Relaxed structures: Fm-3m LiF(100) on F-43m CuI(100)

9 cells of LiF(100) on 4 of CuI(100), with [01-1] along [01-1]; the film is strained by +0.6% and +0.6% in the plane and −0.2% along its normal. The learned potential PET-MAD placed the film on the substrate, for up to three pairs of terminations. DFT then relaxed up to 6 Å on each side of the interface, with the rest of the substrate held and the rest of the film rigid, and the same atoms of each slab alone.

The interface (28 Cu, 81 F, 28 I and 81 Li atoms), relaxed in r2SCAN+rVV10:
218
Lattice="0 8.4643 0 -8.4643 0 0 0 0 50.4" pbc="T T F"
I -0.122 2.044 6.572
I -4.119 2.051 6.585
I -8.351 6.284 6.585
I -4.354 6.276 6.572
Cu -6.357 2.865 7.382
Cu -2.124 7.097 7.382
Cu -8.445 4.155 8.067
Cu -4.258 4.162 8.074
Cu -4.213 8.387 8.067
Cu -0.026 8.394 8.074
I -6.352 4.225 9.729
I -2.119 4.219 9.672
I -6.351 8.452 9.672
I -2.12 8.457 9.729
Cu -6.348 2.116 11.197
Cu -2.116 2.116 11.197
Cu -6.348 6.348 11.197
Cu -2.116 6.348 11.197
I -4.232 2.116 12.693
I 0 2.116 12.693
I -4.232 6.348 12.693
I 0 6.348 12.693
Cu -4.232 0 14.189
Cu 0 0 14.189
Cu -4.232 4.232 14.189
Cu 0 4.232 14.189
I -6.348 0 15.686
I -2.116 0 15.686
I -6.348 4.232 15.686
I -2.116 4.232 15.686
Cu -6.348 2.116 17.182
Cu -2.116 2.116 17.182
Cu -6.348 6.348 17.182
Cu -2.116 6.348 17.182
I -4.232 2.116 18.678
I 0 2.116 18.678
I -4.232 6.348 18.678
I 0 6.348 18.678
Cu -4.232 0 20.174
Cu 0 0 20.174
Cu -4.232 4.232 20.174
Cu 0 4.232 20.174
I -6.342 -0.001 21.618
I -2.103 4.235 21.629
I -2.102 0.002 21.695
I -6.338 4.232 21.7
Cu -6.245 2.053 23.257
Cu -2.022 2.144 23.271
Cu -2.031 6.33 23.274
Cu -6.254 6.407 23.26
Cu -0.785 4.24 24.028
Cu -4.916 8.457 23.977
I -8.365 2 24.753
I -4.141 2.249 24.758
I -4.149 6.201 24.758
I -8.372 6.481 24.756
F -7.047 8.36 27.935
F -1.411 8.359 27.943
Li -8.463 1.305 27.996
Li -5.639 1.306 28.027
Li -2.823 1.299 28.011
F -7.04 2.719 27.967
F -4.228 2.723 28.011
F -1.415 2.72 27.955
Li -8.456 4.127 28.002
Li -5.639 4.126 28.043
F -7.04 5.533 27.963
F -4.227 5.526 28.003
F -1.414 5.532 27.95
Li -8.462 6.947 27.992
Li -5.638 6.946 28.021
Li -2.822 6.953 28.009
F -4.235 8.359 27.96
Li -2.816 4.125 28.052
Li -1.403 8.358 29.95
F -8.458 1.302 29.952
F -5.639 1.298 29.967
F -2.813 1.299 29.963
Li -7.05 2.715 29.96
Li -4.226 2.714 29.976
Li -1.403 2.712 29.957
F -8.459 4.127 29.957
F -5.641 4.127 29.978
F -2.808 4.127 29.978
Li -7.049 5.538 29.958
Li -4.226 5.538 29.973
Li -1.403 5.54 29.956
F -8.458 6.95 29.952
F -5.639 6.953 29.964
F -2.813 6.952 29.961
Li -7.051 8.358 29.951
Li -4.225 8.358 29.965
Li -8.456 1.303 31.95
F -7.047 2.714 31.949
F -1.4 2.714 31.948
F -7.047 5.539 31.949
F -1.4 5.539 31.948
F -7.047 8.358 31.948
F -4.223 8.358 31.949
F -1.4 8.358 31.947
Li -5.638 1.303 31.954
Li -2.81 1.303 31.953
F -4.223 2.714 31.95
Li -8.456 4.127 31.95
Li -5.637 4.127 31.955
Li -2.809 4.127 31.955
F -4.223 5.539 31.95
Li -8.456 6.949 31.95
Li -5.637 6.949 31.953
Li -2.81 6.949 31.952
F -8.453 1.305 33.939
F -5.632 1.305 33.939
F -2.81 1.305 33.939
Li -7.042 2.716 33.939
Li -4.221 2.716 33.939
Li -1.399 2.716 33.939
F -8.453 4.127 33.939
F -5.632 4.127 33.939
F -2.81 4.127 33.939
Li -7.042 5.537 33.939
Li -4.221 5.537 33.939
Li -1.399 5.537 33.939
F -8.453 6.948 33.939
F -5.632 6.948 33.939
F -2.81 6.948 33.939
Li -7.042 8.359 33.939
Li -4.221 8.359 33.939
Li -1.399 8.359 33.939
Li -8.453 1.305 35.919
Li -5.632 1.305 35.919
Li -2.81 1.305 35.919
F -7.042 2.716 35.919
F -4.221 2.716 35.919
F -1.399 2.716 35.919
Li -8.453 4.127 35.919
Li -5.632 4.127 35.919
Li -2.81 4.127 35.919
F -7.042 5.537 35.919
F -4.221 5.537 35.919
F -1.399 5.537 35.919
Li -8.453 6.948 35.919
Li -5.632 6.948 35.919
Li -2.81 6.948 35.919
F -7.042 8.359 35.919
F -4.221 8.359 35.919
F -1.399 8.359 35.919
F -8.453 1.305 37.899
F -5.632 1.305 37.899
F -2.81 1.305 37.899
Li -7.042 2.716 37.899
Li -4.221 2.716 37.899
Li -1.399 2.716 37.899
F -8.453 4.127 37.899
F -5.632 4.127 37.899
F -2.81 4.127 37.899
Li -7.042 5.537 37.899
Li -4.221 5.537 37.899
Li -1.399 5.537 37.899
F -8.453 6.948 37.899
F -5.632 6.948 37.899
F -2.81 6.948 37.899
Li -7.042 8.359 37.899
Li -4.221 8.359 37.899
Li -1.399 8.359 37.899
Li -8.453 1.305 39.879
Li -5.632 1.305 39.879
Li -2.81 1.305 39.879
F -7.042 2.716 39.879
F -4.221 2.716 39.879
F -1.399 2.716 39.879
Li -8.453 4.127 39.879
Li -5.632 4.127 39.879
Li -2.81 4.127 39.879
F -7.042 5.537 39.879
F -4.221 5.537 39.879
F -1.399 5.537 39.879
Li -8.453 6.948 39.879
Li -5.632 6.948 39.879
Li -2.81 6.948 39.879
F -7.042 8.359 39.879
F -4.221 8.359 39.879
F -1.399 8.359 39.879
F -8.45 1.305 41.861
F -5.629 1.305 41.861
F -2.808 1.305 41.861
Li -7.038 2.718 41.872
Li -4.216 2.718 41.872
Li -1.395 2.718 41.872
F -8.45 4.126 41.861
F -5.629 4.126 41.861
F -2.808 4.126 41.861
Li -7.038 5.539 41.872
Li -4.216 5.539 41.872
Li -1.395 5.539 41.872
F -8.45 6.947 41.861
F -5.629 6.947 41.861
F -2.808 6.947 41.861
Li -7.038 8.361 41.872
Li -4.216 8.361 41.872
Li -1.395 8.361 41.872
Li -8.452 1.303 43.799
Li -5.63 1.303 43.799
Li -2.809 1.303 43.799
Li -8.452 4.125 43.799
Li -5.63 4.125 43.799
Li -2.809 4.125 43.799
Li -8.452 6.946 43.799
Li -5.63 6.946 43.799
Li -2.809 6.946 43.799
F -7.038 2.716 43.88
F -4.216 2.716 43.88
F -1.395 2.716 43.88
F -7.038 5.537 43.88
F -4.216 5.537 43.88
F -1.395 5.537 43.88
F -7.038 8.358 43.88
F -4.216 8.358 43.88
F -1.395 8.358 43.88

The strained slab of Fm-3m LiF(100) alone (81 F and 81 Li atoms), relaxed in r2SCAN+rVV10:
162
Lattice="0 8.4643 0 -8.4643 0 0 0 0 30.24" pbc="T T F"
Li -8.444 1.301 7.233
Li -5.621 1.304 7.231
Li -2.798 1.302 7.232
F -7.029 2.716 7.173
F -4.208 2.716 7.173
F -1.387 2.715 7.173
Li -8.441 4.123 7.232
Li -5.62 4.126 7.233
Li -2.8 4.123 7.232
F -7.029 5.537 7.173
F -4.208 5.537 7.173
F -1.387 5.537 7.173
Li -8.441 6.947 7.233
Li -5.62 6.948 7.232
Li -2.798 6.944 7.232
F -7.03 8.358 7.173
F -4.208 8.359 7.173
F -1.387 8.359 7.173
F -8.441 1.305 9.178
F -5.619 1.305 9.178
F -2.798 1.305 9.178
Li -7.031 2.716 9.166
Li -4.211 2.715 9.165
Li -1.389 2.716 9.167
F -8.441 4.127 9.178
F -5.619 4.127 9.178
F -2.798 4.127 9.178
Li -7.032 5.537 9.166
Li -4.21 5.538 9.164
Li -1.388 5.537 9.166
F -8.441 6.948 9.178
F -5.619 6.948 9.178
F -2.798 6.948 9.178
Li -7.032 8.358 9.167
Li -4.21 8.359 9.167
Li -1.391 8.358 9.167
Li -8.444 1.305 11.158
Li -5.623 1.307 11.16
Li -2.801 1.306 11.159
F -7.031 2.716 11.159
F -4.209 2.717 11.159
F -1.388 2.717 11.159
Li -8.444 4.127 11.16
Li -5.621 4.128 11.159
Li -2.8 4.127 11.159
F -7.03 5.538 11.159
F -4.21 5.538 11.159
F -1.388 5.538 11.159
Li -8.442 6.949 11.159
Li -5.621 6.947 11.159
Li -2.8 6.948 11.16
F -7.031 8.359 11.159
F -4.21 8.36 11.159
F -1.388 8.359 11.159
F -8.443 1.306 13.142
F -5.621 1.306 13.142
F -2.8 1.306 13.142
Li -7.032 2.717 13.142
Li -4.211 2.717 13.142
Li -1.389 2.717 13.142
F -8.443 4.128 13.142
F -5.621 4.128 13.142
F -2.8 4.128 13.142
Li -7.032 5.539 13.142
Li -4.211 5.539 13.142
Li -1.389 5.539 13.142
F -8.443 6.949 13.142
F -5.621 6.949 13.142
F -2.8 6.949 13.142
Li -7.032 8.36 13.142
Li -4.211 8.36 13.142
Li -1.389 8.36 13.142
Li -8.443 1.306 15.122
Li -5.621 1.306 15.122
Li -2.8 1.306 15.122
F -7.032 2.717 15.122
F -4.211 2.717 15.122
F -1.389 2.717 15.122
Li -8.443 4.128 15.122
Li -5.621 4.128 15.122
Li -2.8 4.128 15.122
F -7.032 5.539 15.122
F -4.211 5.539 15.122
F -1.389 5.539 15.122
Li -8.443 6.949 15.122
Li -5.621 6.949 15.122
Li -2.8 6.949 15.122
F -7.032 8.36 15.122
F -4.211 8.36 15.122
F -1.389 8.36 15.122
F -8.443 1.306 17.102
F -5.621 1.306 17.102
F -2.8 1.306 17.102
Li -7.032 2.717 17.102
Li -4.211 2.717 17.102
Li -1.389 2.717 17.102
F -8.443 4.128 17.102
F -5.621 4.128 17.102
F -2.8 4.128 17.102
Li -7.032 5.539 17.102
Li -4.211 5.539 17.102
Li -1.389 5.539 17.102
F -8.443 6.949 17.102
F -5.621 6.949 17.102
F -2.8 6.949 17.102
Li -7.032 8.36 17.102
Li -4.211 8.36 17.102
Li -1.389 8.36 17.102
Li -8.443 1.306 19.082
Li -5.621 1.306 19.082
Li -2.8 1.306 19.082
F -7.032 2.717 19.082
F -4.211 2.717 19.082
F -1.389 2.717 19.082
Li -8.443 4.128 19.082
Li -5.621 4.128 19.082
Li -2.8 4.128 19.082
F -7.032 5.539 19.082
F -4.211 5.539 19.082
F -1.389 5.539 19.082
Li -8.443 6.949 19.082
Li -5.621 6.949 19.082
Li -2.8 6.949 19.082
F -7.032 8.36 19.082
F -4.211 8.36 19.082
F -1.389 8.36 19.082
F -8.44 1.306 21.064
F -5.619 1.306 21.064
F -2.798 1.306 21.064
Li -7.028 2.719 21.075
Li -4.206 2.719 21.075
Li -1.385 2.719 21.075
F -8.44 4.127 21.064
F -5.619 4.127 21.064
F -2.798 4.127 21.064
Li -7.028 5.54 21.075
Li -4.206 5.54 21.075
Li -1.385 5.54 21.075
F -8.44 6.949 21.064
F -5.619 6.949 21.064
F -2.798 6.949 21.064
Li -7.028 8.362 21.075
Li -4.206 8.362 21.075
Li -1.385 8.362 21.075
Li -8.442 1.304 23.002
Li -5.62 1.304 23.002
Li -2.799 1.304 23.002
Li -8.442 4.126 23.002
Li -5.62 4.126 23.002
Li -2.799 4.126 23.002
Li -8.442 6.947 23.002
Li -5.62 6.947 23.002
Li -2.799 6.947 23.002
F -7.028 2.717 23.084
F -4.206 2.717 23.084
F -1.385 2.717 23.084
F -7.028 5.538 23.084
F -4.206 5.538 23.084
F -1.385 5.538 23.084
F -7.028 8.36 23.084
F -4.206 8.36 23.084
F -1.385 8.36 23.084

The interface (28 Cu, 81 F, 28 I and 81 Li atoms), relaxed in r2SCAN+rVV10:
218
Lattice="0 8.4643 0 -8.4643 0 0 0 0 53.76" pbc="T T F"
I -0.016 2.108 6.551
I -4.248 6.34 6.551
Cu -0.004 3.424 8.649
Cu -4.236 7.657 8.649
Cu -0.004 0.801 8.654
Cu -4.236 5.033 8.654
I -6.351 0.002 9.871
I -6.354 4.23 9.871
I -2.119 4.234 9.871
I -2.121 8.462 9.871
Cu -6.338 2.115 11.377
Cu -2.122 2.115 11.373
Cu -6.355 6.347 11.373
Cu -2.106 6.347 11.377
I -4.232 2.116 12.876
I 0 2.116 12.876
I -4.232 6.348 12.876
I 0 6.348 12.876
Cu -4.232 0 14.373
Cu 0 0 14.373
Cu -4.232 4.232 14.373
Cu 0 4.232 14.373
I -6.348 0 15.869
I -2.116 0 15.869
I -6.348 4.232 15.869
I -2.116 4.232 15.869
Cu -6.348 2.116 17.365
Cu -2.116 2.116 17.365
Cu -6.348 6.348 17.365
Cu -2.116 6.348 17.365
I -4.232 2.116 18.862
I 0 2.116 18.862
I -4.232 6.348 18.862
I 0 6.348 18.862
Cu -4.232 0 20.358
Cu 0 0 20.358
Cu -4.232 4.232 20.358
Cu 0 4.232 20.358
I -6.348 0 21.854
I -2.116 0 21.854
I -6.348 4.232 21.854
I -2.116 4.232 21.854
Cu -6.346 2.124 23.353
Cu -2.114 2.111 23.359
Cu -6.344 6.342 23.352
Cu -2.11 6.356 23.355
I -8.46 2.097 24.861
I -4.232 2.103 24.861
I -8.458 6.341 24.857
I -4.23 6.341 24.854
Cu -0.809 4.211 26.046
Cu -3.419 4.215 26.051
Cu -7.652 8.445 26.08
Cu -5.035 8.446 26.073
I -2.11 4.295 28.144
I -6.338 8.459 28.17
Li -3.424 1.372 31.35
F -7.657 2.782 31.297
F -4.834 2.783 31.297
F -2.013 2.782 31.315
Li -6.245 4.191 31.348
F -7.658 5.602 31.296
F -4.833 5.602 31.296
F -2.013 5.603 31.315
F -7.659 8.425 31.307
F -4.834 8.425 31.302
F -2.014 8.425 31.288
Li -6.247 1.38 31.358
Li -0.605 1.374 31.352
Li -3.431 4.19 31.368
Li -0.597 4.19 31.366
Li -6.246 7.004 31.354
Li -3.425 7.012 31.351
Li -0.605 7.013 31.352
F -6.246 1.373 33.305
F -3.425 1.37 33.304
F -0.603 1.371 33.306
Li -7.657 2.783 33.295
Li -4.836 2.78 33.293
Li -2.015 2.78 33.295
F -6.246 4.193 33.303
F -3.427 4.192 33.309
F -0.601 4.193 33.309
Li -7.658 5.605 33.291
Li -4.836 5.604 33.294
Li -2.016 5.605 33.296
F -6.246 7.012 33.304
F -3.425 7.015 33.304
F -0.603 7.015 33.305
Li -7.658 8.426 33.292
Li -4.835 8.424 33.291
Li -2.014 8.426 33.289
Li -6.247 1.37 35.286
Li -3.426 1.37 35.285
Li -0.605 1.37 35.285
F -7.657 2.782 35.285
F -4.836 2.782 35.285
F -2.014 2.782 35.286
Li -6.247 4.193 35.285
Li -3.426 4.192 35.287
Li -0.604 4.192 35.286
F -7.656 5.604 35.285
F -4.836 5.604 35.285
F -2.014 5.604 35.285
Li -6.247 7.013 35.285
Li -3.426 7.015 35.284
Li -0.604 7.014 35.284
F -7.656 8.425 35.285
F -4.836 8.425 35.285
F -2.014 8.425 35.284
F -6.247 1.371 37.267
F -3.425 1.371 37.267
F -0.604 1.371 37.267
Li -7.657 2.782 37.267
Li -4.836 2.782 37.267
Li -2.014 2.782 37.267
F -6.247 4.193 37.267
F -3.425 4.193 37.267
F -0.604 4.193 37.267
Li -7.657 5.604 37.267
Li -4.836 5.604 37.267
Li -2.014 5.604 37.267
F -6.247 7.014 37.267
F -3.425 7.014 37.267
F -0.604 7.014 37.267
Li -7.657 8.425 37.267
Li -4.836 8.425 37.267
Li -2.014 8.425 37.267
Li -6.247 1.371 39.247
Li -3.425 1.371 39.247
Li -0.604 1.371 39.247
F -7.657 2.782 39.247
F -4.836 2.782 39.247
F -2.014 2.782 39.247
Li -6.247 4.193 39.247
Li -3.425 4.193 39.247
Li -0.604 4.193 39.247
F -7.657 5.604 39.247
F -4.836 5.604 39.247
F -2.014 5.604 39.247
Li -6.247 7.014 39.247
Li -3.425 7.014 39.247
Li -0.604 7.014 39.247
F -7.657 8.425 39.247
F -4.836 8.425 39.247
F -2.014 8.425 39.247
F -6.247 1.371 41.227
F -3.425 1.371 41.227
F -0.604 1.371 41.227
Li -7.657 2.782 41.227
Li -4.836 2.782 41.227
Li -2.014 2.782 41.227
F -6.247 4.193 41.227
F -3.425 4.193 41.227
F -0.604 4.193 41.227
Li -7.657 5.604 41.227
Li -4.836 5.604 41.227
Li -2.014 5.604 41.227
F -6.247 7.014 41.227
F -3.425 7.014 41.227
F -0.604 7.014 41.227
Li -7.657 8.425 41.227
Li -4.836 8.425 41.227
Li -2.014 8.425 41.227
Li -6.247 1.371 43.207
Li -3.425 1.371 43.207
Li -0.604 1.371 43.207
F -7.657 2.782 43.207
F -4.836 2.782 43.207
F -2.014 2.782 43.207
Li -6.247 4.193 43.207
Li -3.425 4.193 43.207
Li -0.604 4.193 43.207
F -7.657 5.604 43.207
F -4.836 5.604 43.207
F -2.014 5.604 43.207
Li -6.247 7.014 43.207
Li -3.425 7.014 43.207
Li -0.604 7.014 43.207
F -7.657 8.425 43.207
F -4.836 8.425 43.207
F -2.014 8.425 43.207
F -6.244 1.371 45.189
F -3.423 1.371 45.189
F -0.601 1.371 45.189
Li -7.653 2.784 45.2
Li -4.832 2.784 45.2
Li -2.01 2.784 45.2
F -6.244 4.192 45.189
F -3.423 4.192 45.189
F -0.601 4.192 45.189
Li -7.653 5.605 45.2
Li -4.832 5.605 45.2
Li -2.01 5.605 45.2
F -6.244 7.013 45.189
F -3.423 7.013 45.189
F -0.601 7.013 45.189
Li -7.653 8.427 45.2
Li -4.832 8.427 45.2
Li -2.01 8.427 45.2
Li -6.245 1.369 47.127
Li -3.424 1.369 47.127
Li -0.603 1.369 47.127
Li -6.245 4.191 47.127
Li -3.424 4.191 47.127
Li -0.603 4.191 47.127
Li -6.245 7.012 47.127
Li -3.424 7.012 47.127
Li -0.603 7.012 47.127
F -7.653 2.782 47.208
F -4.831 2.782 47.208
F -2.01 2.782 47.208
F -7.653 5.603 47.208
F -4.831 5.603 47.208
F -2.01 5.603 47.208
F -7.653 8.424 47.208
F -4.831 8.424 47.208
F -2.01 8.424 47.208
